Relaxed structures from a DFT study of a C dangling bond (backed by three Si) near the interface of SiO2 on the polar faces of 4H-SiC

They can include metastable forms and reference structures, such as a clean host or a free molecule. Learned potentials proposed many of the starting structures, and made any amorphous part.

A reaction's end (C91ClH9O63Si120), relaxed in r2SCAN:
284
Lattice="11.0972 0 0 -0.4268 11.089 0 -0.8096 0.6209 25.9901" pbc="T T T"
C 4.025 4.598 0.54
C 8.267 9.011 0.607
C 7.955 1.035 0.715
C 4.919 1.617 0.657
C 0.967 5.286 0.722
C 3.134 7.597 0.65
C 0.122 8.336 0.687
C 10.848 0.143 0.793
C 1.875 2.365 0.775
C 9.997 3.066 0.805
C 7.011 3.884 0.789
C 9.181 6.092 0.796
C 6.072 6.819 0.789
C 5.279 9.787 0.775
C 2.295 10.531 0.78
Si 2.745 5.825 1.2
Si 7.038 10.286 1.186
Si 6.588 2.158 1.346
Si 3.611 2.872 1.255
Si 5.7 5.098 1.34
Si 7.813 7.345 1.298
Si 9.89 9.536 1.343
Si 1.446 0.652 1.406
Si 0.592 3.559 1.396
Si 8.718 4.323 1.378
Si 4.847 8.071 1.367
Si 1.926 8.793 1.377
Si 4.03 11.022 1.369
Si 9.613 1.374 1.501
Si -0.236 6.498 1.477
C 2.738 5.831 3.144
C 6.585 2.142 3.236
C 3.608 2.883 3.179
C 5.709 5.089 3.228
C 7.859 7.314 3.21
C 4.852 8.068 3.242
C 1.878 8.792 3.238
C 9.984 9.518 3.235
C 7.023 10.302 3.156
C 4.023 11.026 3.247
C 1.46 0.662 3.278
C 9.586 1.389 3.334
C 0.609 3.604 3.271
C 8.724 4.365 3.254
C -0.221 6.582 3.292
Si 2.333 4.112 3.838
Si 4.439 6.331 3.843
Si 6.582 8.571 3.825
Si 6.169 0.415 3.851
Si 3.177 1.168 3.872
Si 0.196 1.888 3.929
Si 8.285 2.633 3.889
Si 5.299 3.369 3.861
Si 10.43 4.833 3.896
Si 7.423 5.597 3.853
Si 1.496 7.062 3.873
Si 9.552 7.811 3.876
Si 3.595 9.305 3.88
Si 0.593 10.024 3.881
Si 8.704 10.747 3.885
C 6.162 0.412 5.75
C 2.334 4.121 5.744
C 7.432 5.596 5.746
C 4.442 6.338 5.741
C 6.58 8.563 5.731
C 3.175 1.168 5.769
C 0.19 1.896 5.799
C 8.287 2.634 5.769
C 5.303 3.372 5.756
C 10.433 4.851 5.769
C 1.484 7.07 5.757
C 9.574 7.806 5.761
C 3.591 9.302 5.767
C 0.608 10.025 5.774
C 8.713 10.752 5.771
Si 1.471 0.666 6.409
Si 9.567 1.394 6.387
Si 6.577 2.132 6.383
Si 3.604 2.887 6.399
Si 0.63 3.627 6.389
Si 8.715 4.362 6.377
Si 5.721 5.106 6.368
Si 2.754 5.84 6.396
Si -0.229 6.58 6.376
Si 7.853 7.327 6.363
Si 4.876 8.065 6.375
Si 1.895 8.798 6.399
Si 9.997 9.531 6.399
Si 7.006 10.274 6.395
Si 4.03 11.025 6.397
C 5.72 5.113 8.249
C -0.221 6.585 8.25
C 7.855 7.335 8.238
C 1.471 0.672 8.296
C 9.569 1.393 8.259
C 6.575 2.127 8.264
C 3.605 2.887 8.294
C 0.636 3.631 8.264
C 8.724 4.36 8.251
C 2.751 5.844 8.288
C 4.879 8.067 8.268
C 1.898 8.8 8.285
C 10.003 9.537 8.282
C 7.007 10.282 8.286
C 4.028 11.023 8.291
Si 6.986 3.86 8.845
Si 9.154 6.118 8.833
Si 7.867 0.92 8.921
Si 4.877 1.654 8.948
Si 1.902 2.404 8.933
Si 10.031 3.109 8.857
Si 4.027 4.611 8.928
Si 1.044 5.35 8.92
Si 6.157 6.834 8.894
Si 3.181 7.569 8.925
Si 0.189 8.305 8.909
Si 8.289 9.049 8.908
Si 5.303 9.787 8.927
Si 2.325 10.526 8.924
Si -0.672 11.269 8.913
C 10.046 3.102 10.717
C 6.98 3.854 10.695
C 9.157 6.125 10.681
C 7.873 0.928 10.829
C 1.902 2.416 10.837
C 4.033 4.616 10.832
C 1.046 5.349 10.827
C 6.161 6.835 10.789
C 3.187 7.574 10.828
C 0.189 8.301 10.797
C 8.291 9.051 10.8
C 5.304 9.789 10.828
C 2.322 10.53 10.81
C -0.674 11.281 10.802
C 4.875 1.656 10.874
Si 8.727 4.361 11.114
Si 1.466 0.681 11.418
Si 5.767 5.099 11.4
Si -0.263 6.567 11.409
Si 7.876 7.305 11.396
Si 1.892 8.805 11.432
Si 10.009 9.55 11.404
Si 7.015 10.286 11.445
Si 9.582 1.433 11.46
Si 6.601 2.17 11.461
Si 3.596 2.908 11.511
Si 0.599 3.629 11.469
Si 2.759 5.85 11.467
Si 4.897 8.066 11.47
Si 4.018 11.003 11.487
C 8.736 4.348 12.837
C 1.473 0.686 13.273
C 5.812 5.089 13.278
C -0.288 6.542 13.31
C 7.897 7.279 13.29
C 1.876 8.805 13.307
C 10.014 9.569 13.27
C 7.017 10.289 13.329
C 9.582 1.464 13.434
C 6.617 2.184 13.392
C 0.562 3.636 13.423
C 2.779 5.867 13.372
C 4.916 8.062 13.408
C 4.018 10.987 13.405
C 3.58 2.931 13.471
Si 7.633 5.447 13.811
Si 8.352 2.888 13.895
Si 10.191 4.802 13.867
Si 4.551 6.308 13.933
Si 1.418 7.082 13.915
Si 9.592 7.825 13.854
Si 0.615 10.055 13.899
Si 8.726 10.79 13.929
Si 6.166 0.435 13.973
Si 3.163 1.156 13.966
Si 0.223 1.883 14.004
Si 5.346 3.421 13.974
Si 6.658 8.536 13.967
Si 3.558 9.224 14.044
Si 2.244 4.206 14.062
C 8.714 4.417 15.162
H 1.261 7.154 15.363
O 9.532 7.963 15.481
O 0.674 10.227 15.545
O 6.054 0.437 15.586
O 2.964 1.04 15.595
O 5.516 3.637 15.604
O 4.791 6.176 15.56
O 6.982 8.582 15.597
O 8.729 10.543 15.558
O 0.431 1.673 15.663
O 1.994 4.497 15.68
O 3.349 8.946 15.66
Si 8.481 9.032 16.123
Si 1.539 0.562 16.229
H 8.694 4.457 16.247
Si 5.193 4.929 16.53
Si 6.225 0.759 17.148
H 10.403 1.744 17.128
Si 2.409 5.148 17.12
O 2.463 6.766 17.115
Si 3.117 8.258 17.131
O 7.457 1.792 17.3
O 3.89 4.577 17.418
O 6.287 5.312 17.648
O 4.89 1.483 17.736
O 8.76 8.998 17.68
O 1.679 0.451 17.824
O 4.583 8.183 17.798
O 6.088 10.422 17.872
O 10.009 1.515 17.981
O 2.14 9.142 18.068
Si 8.6 2.162 18.386
O 1.52 4.594 18.353
O 8.736 3.786 18.478
O 8.96 6.484 18.624
Si 5.614 9.079 18.657
Si 8.441 7.999 18.905
Si 1.527 10.367 18.939
Si 4.587 2.239 19.145
O 6.832 8.098 19.064
Si 5.91 5.07 19.25
O 3.025 2.622 19.31
O 5.514 3.515 19.399
Si 8.726 5.094 19.436
Si 1.903 3.713 19.678
H 4.862 5.965 19.731
O 0.133 10.065 19.657
O 8.123 1.506 19.786
O 4.878 9.565 19.994
O 7.264 5.253 20.115
O 0.551 2.998 20.215
O 9.223 8.566 20.169
O 2.557 10.729 20.151
O 5.042 1.185 20.271
O 9.836 4.891 20.586
Si 4.102 10.799 20.664
Si -0.966 9.737 20.796
O 2.438 4.669 20.907
O 9.333 11.084 21.204
Si 8.67 1.196 21.274
Si -0.518 3.624 21.277
O 9.506 2.523 21.735
O 1.092 6.75 21.76
O -0.198 9.079 22.076
O 7.371 0.977 22.24
Si 1.638 5.278 22.185
O 4.501 10.725 22.226
Cl 7.664 8.968 22.442
O 0.38 4.266 22.491
Si 0.192 7.676 22.736
Si 5.644 11.518 23.077
O 9.997 6.776 23.169
O 2.469 5.52 23.555
O 5.261 1.583 23.866
O 8.774 4.528 24.149
O 1.057 7.93 24.097
O 4.015 3.665 24.217
O 3.856 8.098 24.293
O 6.099 10.596 24.31
O 2.638 1.543 24.378
O 9.853 2.157 24.362
O 5.015 5.918 24.387
Si 9.63 5.892 24.45
O 2.366 10.084 24.359
O 8.695 10.561 24.405
O -0.004 11.26 24.382
Si 7.348 9.572 24.515
Si 3.607 5.132 24.64
O 6.583 8.082 24.583
Si 4.083 2.178 24.756
Si 2.39 8.53 24.786
Si 10.066 0.644 24.92
Si 5.201 7.43 24.93
Si 1.502 11.303 24.922
Si 8.797 3.168 25.064
O 7.474 2.153 25.317
O -0.071 5.621 25.292
O 8.712 6.89 25.373
H 0.986 2.993 25.669
H 6.213 4.508 25.684
H -0.296 9.416 25.743
H 4.425 10.394 25.672
H 9.923 8.276 25.908

A reaction's end (C91ClH9O63Si120), relaxed in r2SCAN:
284
Lattice="11.0972 0 0 -0.4268 11.089 0 -0.8096 0.6209 25.9901" pbc="T T T"
C 4.073 4.671 0.485
C 4.948 1.666 0.649
C 3.194 7.669 0.566
C 7.967 1.081 0.735
C 0.972 5.335 0.719
C 6.179 6.901 0.694
C 8.282 9.095 0.71
C 2.336 10.617 0.733
C 10.87 0.154 0.764
C 1.889 2.425 0.759
C 10 3.106 0.784
C 7.035 3.924 0.796
C 9.161 6.057 0.819
C 5.311 9.856 0.794
C 0.118 8.3 0.913
Si 2.763 5.894 1.132
Si 3.635 2.934 1.222
Si 5.746 5.168 1.288
Si 7.867 7.361 1.335
Si 4.889 8.119 1.317
Si 1.919 8.86 1.308
Si 7.031 10.368 1.284
Si 1.475 0.703 1.377
Si 6.601 2.21 1.355
Si 0.602 3.613 1.383
Si 8.726 4.339 1.439
Si 9.951 9.58 1.43
Si 4.043 11.082 1.362
Si 9.638 1.41 1.49
Si -0.252 6.562 1.471
C 2.748 5.873 3.104
C 6.592 2.172 3.243
C 3.621 2.926 3.157
C 5.726 5.14 3.193
C 7.88 7.345 3.227
C 4.875 8.096 3.207
C 1.89 8.826 3.206
C 7.032 10.342 3.202
C 4.03 11.061 3.242
C 1.472 0.695 3.259
C 9.6 1.415 3.33
C 0.614 3.632 3.264
C 8.726 4.365 3.3
C -0.241 6.574 3.311
C 9.992 9.559 3.291
Si 5.309 3.413 3.842
Si 2.339 4.152 3.812
Si 4.444 6.367 3.816
Si 1.489 7.089 3.84
Si 6.59 8.595 3.833
Si 6.164 0.452 3.868
Si 3.185 1.206 3.857
Si 0.21 1.918 3.922
Si 8.292 2.648 3.909
Si 10.435 4.85 3.916
Si 7.434 5.619 3.86
Si 9.574 7.827 3.899
Si 3.602 9.329 3.854
Si 0.619 10.056 3.882
Si 8.717 10.786 3.916
C 5.311 3.4 5.745
C 2.34 4.145 5.73
C 4.449 6.362 5.724
C 1.488 7.092 5.74
C 6.587 8.584 5.736
C 6.164 0.435 5.76
C 3.181 1.194 5.761
C 0.197 1.914 5.798
C 8.292 2.644 5.785
C 10.439 4.862 5.788
C 7.438 5.617 5.752
C 9.58 7.826 5.778
C 3.6 9.321 5.753
C 0.621 10.048 5.776
C 8.719 10.777 5.792
Si 1.48 0.687 6.408
Si 9.576 1.414 6.4
Si 6.58 2.154 6.387
Si 3.61 2.913 6.388
Si 0.639 3.644 6.389
Si 8.721 4.376 6.384
Si 5.725 5.13 6.364
Si 2.759 5.862 6.381
Si -0.22 6.595 6.378
Si 7.859 7.346 6.371
Si 4.88 8.084 6.369
Si 1.904 8.814 6.39
Si 10.008 9.551 6.405
Si 7.009 10.296 6.403
Si 4.031 11.043 6.392
C 5.722 5.126 8.249
C 7.859 7.347 8.246
C 1.476 0.684 8.297
C 9.575 1.406 8.27
C 6.576 2.141 8.269
C 3.61 2.901 8.289
C 0.642 3.641 8.267
C 8.726 4.372 8.259
C 2.755 5.856 8.281
C -0.216 6.596 8.254
C 4.882 8.079 8.267
C 1.903 8.81 8.282
C 10.009 9.551 8.289
C 7.01 10.294 8.294
C 4.03 11.034 8.29
Si 6.987 3.872 8.849
Si 9.158 6.128 8.837
Si 7.87 0.931 8.926
Si 4.878 1.665 8.946
Si 1.907 2.414 8.933
Si 10.036 3.121 8.863
Si 4.029 4.623 8.924
Si 1.05 5.36 8.918
Si 6.16 6.845 8.896
Si 3.185 7.579 8.921
Si 0.195 8.315 8.909
Si 8.293 9.06 8.912
Si 5.304 9.797 8.928
Si 2.327 10.535 8.922
Si -0.667 11.28 8.919
C 10.047 3.104 10.724
C 6.98 3.858 10.7
C 9.158 6.128 10.686
C 7.874 0.931 10.837
C 1.904 2.418 10.839
C 4.033 4.619 10.832
C 1.048 5.352 10.828
C 6.162 6.839 10.793
C 3.189 7.576 10.828
C 0.19 8.305 10.8
C 8.293 9.054 10.806
C 5.306 9.792 10.833
C 2.322 10.532 10.81
C -0.672 11.283 10.811
C 4.875 1.659 10.875
Si 8.727 4.363 11.118
Si 1.469 0.683 11.421
Si 5.766 5.101 11.403
Si -0.261 6.569 11.409
Si 7.878 7.307 11.401
Si 1.893 8.807 11.429
Si 10.009 9.551 11.41
Si 9.582 1.433 11.468
Si 6.601 2.171 11.464
Si 3.597 2.909 11.511
Si 0.6 3.63 11.468
Si 2.76 5.852 11.466
Si 4.897 8.068 11.474
Si 7.017 10.286 11.452
Si 4.017 11.005 11.488
C 8.733 4.342 12.843
C 1.472 0.681 13.278
C 5.81 5.083 13.285
C -0.289 6.537 13.311
C 7.896 7.274 13.296
C 1.874 8.8 13.303
C 10.012 9.561 13.28
C 7.019 10.279 13.339
C 6.615 2.178 13.398
C 0.559 3.629 13.421
C 2.778 5.862 13.373
C 4.915 8.056 13.417
C 4.014 10.982 13.409
C 9.579 1.454 13.45
C 3.578 2.923 13.473
Si 7.631 5.442 13.817
Si 8.35 2.882 13.902
Si 10.191 4.796 13.869
Si 4.549 6.3 13.94
Si 1.416 7.077 13.911
Si 9.592 7.817 13.862
Si 0.614 10.047 13.897
Si 6.166 0.424 13.971
Si 3.159 1.149 13.976
Si 0.222 1.876 14.008
Si 5.343 3.414 13.977
Si 6.657 8.527 13.977
Si 3.552 9.216 14.044
Si 8.725 10.776 13.953
Si 2.242 4.196 14.053
C 8.714 4.412 15.169
H 1.253 7.153 15.357
O 9.536 7.941 15.493
O 0.666 10.209 15.544
O 6.059 0.397 15.585
O 2.954 1.025 15.608
O 5.505 3.62 15.61
O 4.783 6.16 15.57
O 6.982 8.555 15.611
O 8.727 10.508 15.587
O 0.428 1.659 15.669
O 1.984 4.47 15.669
O 3.324 8.93 15.661
Si 1.527 0.54 16.235
Si 8.48 8.994 16.152
H 8.695 4.451 16.255
Si 5.176 4.908 16.537
Si 6.224 0.7 17.148
H 10.394 1.721 17.095
Si 2.385 5.114 17.111
O 2.424 6.73 17.106
Si 3.076 8.22 17.116
O 7.446 1.739 17.319
O 3.869 4.558 17.421
O 4.881 1.403 17.732
O 6.266 5.267 17.671
O 8.745 8.91 17.719
O 4.542 8.134 17.781
O 1.211 11.483 17.834
O 10.011 1.476 17.95
O 6.085 10.358 17.865
O 2.094 9.086 18.067
O 1.484 4.546 18.329
Si 8.603 2.095 18.39
O 8.711 3.716 18.527
Si 5.574 9.023 18.638
O 8.935 6.413 18.706
Si 8.383 7.923 18.945
Si 1.464 10.298 18.938
Si 4.54 2.17 19.121
O 6.771 8.022 19.063
O 2.97 2.53 19.216
Si 5.869 5.001 19.263
O 5.462 3.446 19.393
Si 8.69 5.012 19.502
Si 1.869 3.627 19.626
O 0.047 9.968 19.632
H 4.824 5.897 19.747
O 8.161 1.38 19.775
O 4.826 9.517 19.966
O 0.507 2.933 20.167
O 7.213 5.171 20.15
O 2.48 10.641 20.173
O 4.953 1.128 20.276
O 9.06 8.498 20.281
O 9.778 4.784 20.668
Si 4.038 10.732 20.658
Si 10.095 9.616 20.809
O 2.468 4.525 20.863
Si 8.66 1.08 21.279
Si -0.521 3.515 21.296
O 9.233 10.888 21.311
O 9.538 2.369 21.736
O 1.059 6.558 21.668
O -0.189 8.943 22.046
Si 1.678 5.131 22.147
O 7.326 0.865 22.193
O 4.494 10.636 22.205
O 0.436 4.112 22.483
Si 0.29 7.546 22.691
Si 5.588 11.491 23.053
O 10.045 6.73 23.192
O 2.562 5.398 23.476
O 5.208 1.568 23.792
O 1.43 7.874 23.811
O 8.863 4.422 23.973
O 4.296 3.758 24.278
O 5.082 6.084 24.281
O 4.08 8.347 24.259
O 6.808 8.281 24.325
O 2.512 10.26 24.266
O 6.071 10.621 24.315
O 8.576 10.692 24.267
O 0.027 11.416 24.274
O 2.639 1.717 24.368
O 9.844 2.17 24.367
Si 9.575 5.821 24.453
Si 3.727 5.205 24.591
Si 4.128 2.253 24.75
Si 2.552 8.672 24.672
Si 5.402 7.582 24.815
H 0.479 9.453 24.767
Si 7.335 9.777 24.84
Si 10.084 0.665 24.877
Si 1.542 11.417 24.857
Si 8.783 3.183 25.037
Cl 9.906 8.541 25.202
O 7.451 2.171 25.318
O -0.105 5.676 25.288
O 8.336 6.356 25.388
H 0.835 9.555 25.403
H 0.991 3.053 25.654
H 6.285 4.536 25.693
H 4.479 10.496 25.693

A reaction's end (C91ClH9O63Si120), relaxed in r2SCAN:
284
Lattice="11.0972 0 0 -0.4268 11.089 0 -0.8096 0.6209 25.9901" pbc="T T T"
C 4.047 4.628 0.524
C 3.156 7.622 0.645
C 7.952 1.039 0.74
C 4.924 1.63 0.65
C 0.963 5.298 0.731
C 6.149 6.862 0.722
C 8.269 9.032 0.716
C 10.844 0.111 0.767
C 1.878 2.378 0.763
C 10.004 3.049 0.786
C 7.024 3.886 0.787
C 9.175 6.065 0.818
C 0.173 8.288 0.808
C 5.296 9.812 0.788
C 2.309 10.556 0.763
Si 3.616 2.893 1.242
Si 2.743 5.849 1.182
Si 5.73 5.127 1.303
Si 4.868 8.082 1.342
Si 7.024 10.32 1.278
Si 1.451 0.658 1.382
Si 6.587 2.172 1.352
Si 0.597 3.576 1.385
Si 8.729 4.315 1.393
Si -0.234 6.583 1.437
Si 7.845 7.321 1.358
Si 1.884 8.816 1.352
Si 9.975 9.5 1.384
Si 4.025 11.038 1.365
Si 9.625 1.363 1.496
C 2.742 5.84 3.134
C 6.586 2.147 3.24
C 3.612 2.893 3.169
C 5.721 5.108 3.203
C 7.87 7.317 3.24
C 4.869 8.07 3.225
C 1.896 8.803 3.239
C 7.025 10.31 3.197
C 4.027 11.033 3.245
C 1.461 0.666 3.263
C 9.594 1.385 3.332
C 0.611 3.606 3.264
C 8.728 4.354 3.266
C -0.228 6.569 3.291
C 9.993 9.519 3.264
Si 5.302 3.383 3.847
Si 2.333 4.122 3.825
Si 4.441 6.338 3.829
Si 6.584 8.568 3.841
Si 6.162 0.426 3.865
Si 3.177 1.175 3.86
Si 0.202 1.893 3.922
Si 8.291 2.63 3.892
Si 10.438 4.841 3.894
Si 7.431 5.592 3.858
Si 1.489 7.069 3.856
Si 9.575 7.802 3.892
Si 3.598 9.304 3.87
Si 0.611 10.024 3.885
Si 8.719 10.749 3.901
C 5.306 3.378 5.748
C 2.336 4.123 5.737
C 4.447 6.341 5.733
C 6.584 8.563 5.741
C 6.163 0.414 5.758
C 3.177 1.17 5.763
C 0.194 1.895 5.797
C 8.29 2.629 5.773
C 10.437 4.847 5.773
C 7.436 5.593 5.75
C 1.487 7.071 5.752
C 9.579 7.805 5.775
C 3.6 9.302 5.764
C 0.615 10.028 5.779
C 8.717 10.753 5.782
Si 1.475 0.667 6.407
Si 9.573 1.394 6.389
Si 6.579 2.135 6.381
Si 3.606 2.89 6.389
Si 0.633 3.627 6.384
Si 8.722 4.359 6.376
Si 5.723 5.109 6.364
Si 2.756 5.842 6.386
Si -0.223 6.576 6.376
Si 7.859 7.325 6.367
Si 4.878 8.065 6.375
Si 1.901 8.796 6.394
Si 10.004 9.53 6.403
Si 7.009 10.275 6.399
Si 4.03 11.024 6.394
C 5.721 5.111 8.248
C 7.857 7.332 8.243
C 1.473 0.67 8.296
C 9.572 1.391 8.262
C 6.576 2.127 8.264
C 3.607 2.885 8.289
C 0.638 3.628 8.263
C 8.726 4.358 8.253
C 2.753 5.842 8.284
C -0.218 6.581 8.253
C 4.881 8.064 8.271
C 1.901 8.797 8.285
C 10.006 9.535 8.288
C 7.009 10.279 8.291
C 4.029 11.02 8.291
Si 6.988 3.858 8.841
Si 9.157 6.114 8.834
Si 7.869 0.917 8.919
Si 4.877 1.652 8.942
Si 1.903 2.401 8.929
Si 10.034 3.107 8.856
Si 4.028 4.609 8.921
Si 1.047 5.346 8.916
Si 6.159 6.832 8.894
Si 3.183 7.566 8.922
Si 0.192 8.301 8.908
Si 8.291 9.045 8.909
Si 5.303 9.784 8.926
Si 2.326 10.523 8.921
Si -0.67 11.266 8.914
C 10.046 3.096 10.718
C 6.981 3.849 10.692
C 9.157 6.12 10.684
C 7.874 0.921 10.829
C 1.901 2.409 10.835
C 4.032 4.61 10.828
C 1.046 5.343 10.827
C 6.161 6.831 10.791
C 3.188 7.568 10.829
C 0.188 8.295 10.799
C 8.291 9.045 10.805
C 5.305 9.785 10.831
C 2.321 10.524 10.81
C -0.673 11.274 10.806
C 4.875 1.651 10.87
Si 8.727 4.355 11.112
Si 1.466 0.675 11.418
Si 5.766 5.093 11.393
Si -0.263 6.561 11.408
Si 7.876 7.3 11.399
Si 1.891 8.8 11.428
Si 10.008 9.543 11.406
Si 7.016 10.279 11.447
Si 9.582 1.426 11.459
Si 6.602 2.164 11.45
Si 3.594 2.901 11.502
Si 0.598 3.622 11.465
Si 2.759 5.844 11.462
Si 4.897 8.061 11.471
Si 4.016 10.999 11.483
C 8.734 4.34 12.836
C 1.471 0.677 13.276
C 5.81 5.079 13.272
C -0.29 6.534 13.312
C 7.895 7.271 13.299
C 1.873 8.797 13.303
C 10.011 9.559 13.276
C 7.017 10.28 13.337
C 9.58 1.454 13.439
C 6.617 2.175 13.377
C 0.56 3.626 13.421
C 2.777 5.859 13.368
C 4.915 8.056 13.415
C 4.015 10.981 13.406
C 3.575 2.919 13.462
Si 7.63 5.438 13.81
Si 8.349 2.88 13.89
Si 10.189 4.793 13.866
Si 4.549 6.298 13.925
Si 1.416 7.073 13.909
Si 9.591 7.816 13.861
Si 0.613 10.046 13.898
Si 8.725 10.781 13.938
Si 6.166 0.431 13.962
Si 3.158 1.147 13.969
Si 0.221 1.875 14.004
Si 5.341 3.406 13.95
Si 6.659 8.529 13.979
Si 3.552 9.218 14.037
Si 2.243 4.195 14.051
C 8.711 4.405 15.161
H 1.258 7.147 15.357
O 9.538 7.952 15.492
O 0.668 10.214 15.546
O 6.058 0.457 15.578
O 2.956 1.03 15.602
O 5.503 3.597 15.581
O 4.793 6.156 15.553
O 6.99 8.574 15.615
O 8.733 10.531 15.572
O 0.426 1.662 15.667
O 1.993 4.479 15.671
O 3.322 8.952 15.657
Si 8.492 9.02 16.142
Si 1.53 0.548 16.232
H 8.688 4.445 16.247
Si 5.196 4.893 16.498
Si 6.223 0.776 17.135
H 10.389 1.73 17.096
Si 2.416 5.129 17.104
O 2.467 6.745 17.1
Si 3.076 8.25 17.112
O 7.435 1.823 17.322
O 3.897 4.551 17.397
O 6.325 5.242 17.591
O 4.869 1.438 17.747
O 8.78 8.979 17.708
O 4.542 8.21 17.783
O 6.11 10.432 17.844
O 1.227 11.506 17.834
O 9.998 1.501 17.951
O 2.078 9.097 18.068
O 1.52 4.594 18.34
Si 8.607 2.162 18.388
O 8.767 3.781 18.513
Si 5.607 9.092 18.591
O 8.975 6.496 18.695
Si 8.41 7.999 18.935
Si 1.478 10.324 18.941
O 6.792 8.08 19.007
Si 4.56 2.223 19.137
Si 5.902 5.023 19.182
O 3.003 2.616 19.293
O 5.529 3.465 19.374
Si 8.718 5.087 19.474
H 4.803 5.894 19.543
Si 1.892 3.72 19.669
O 0.072 10.024 19.667
O 8.153 1.469 19.781
O 4.901 9.589 19.963
O 7.229 5.236 20.086
O 0.531 3.016 20.2
O 2.527 10.66 20.156
O 4.975 1.184 20.298
O 9.043 8.603 20.279
O 9.798 4.885 20.652
Si 4.069 10.789 20.666
Si 10.09 9.703 20.828
O 2.444 4.664 20.895
H 5.134 8.238 21.097
Si 8.668 1.182 21.282
Si -0.513 3.62 21.3
O 9.252 11 21.313
O 9.526 2.489 21.73
O 1.058 6.715 21.765
Cl 5.263 7.151 21.79
O -0.239 9.033 22.087
O 7.35 0.943 22.216
Si 1.661 5.266 22.19
O 4.536 10.659 22.211
O 0.414 4.235 22.501
Si 0.19 7.644 22.77
Si 5.626 11.525 23.073
O 9.963 6.795 23.207
O 2.528 5.524 23.533
O 5.205 1.563 23.829
O 8.829 4.459 24.101
O 1.129 7.92 24.066
O 4.088 3.696 24.23
O 9.756 2.031 24.321
O 3.926 8.181 24.325
O 6.686 8.242 24.337
O 2.38 10.111 24.342
O 8.703 10.375 24.344
O 6.158 10.647 24.305
O -0.008 11.236 24.337
O 2.612 1.577 24.371
O 5.079 5.966 24.393
Si 9.59 5.875 24.476
Si 3.664 5.17 24.637
Si 4.064 2.2 24.756
Si 5.317 7.508 24.844
Si 2.428 8.559 24.79
Si 7.312 9.674 24.857
Si 1.49 11.314 24.911
Si 9.626 11.626 24.894
Si 8.79 3.122 25.049
O 7.435 2.141 25.328
O -0.093 5.658 25.29
O 8.553 6.761 25.361
H 0.989 3.01 25.657
H 6.246 4.496 25.683
H -0.654 8.864 25.703
H 4.455 10.441 25.685
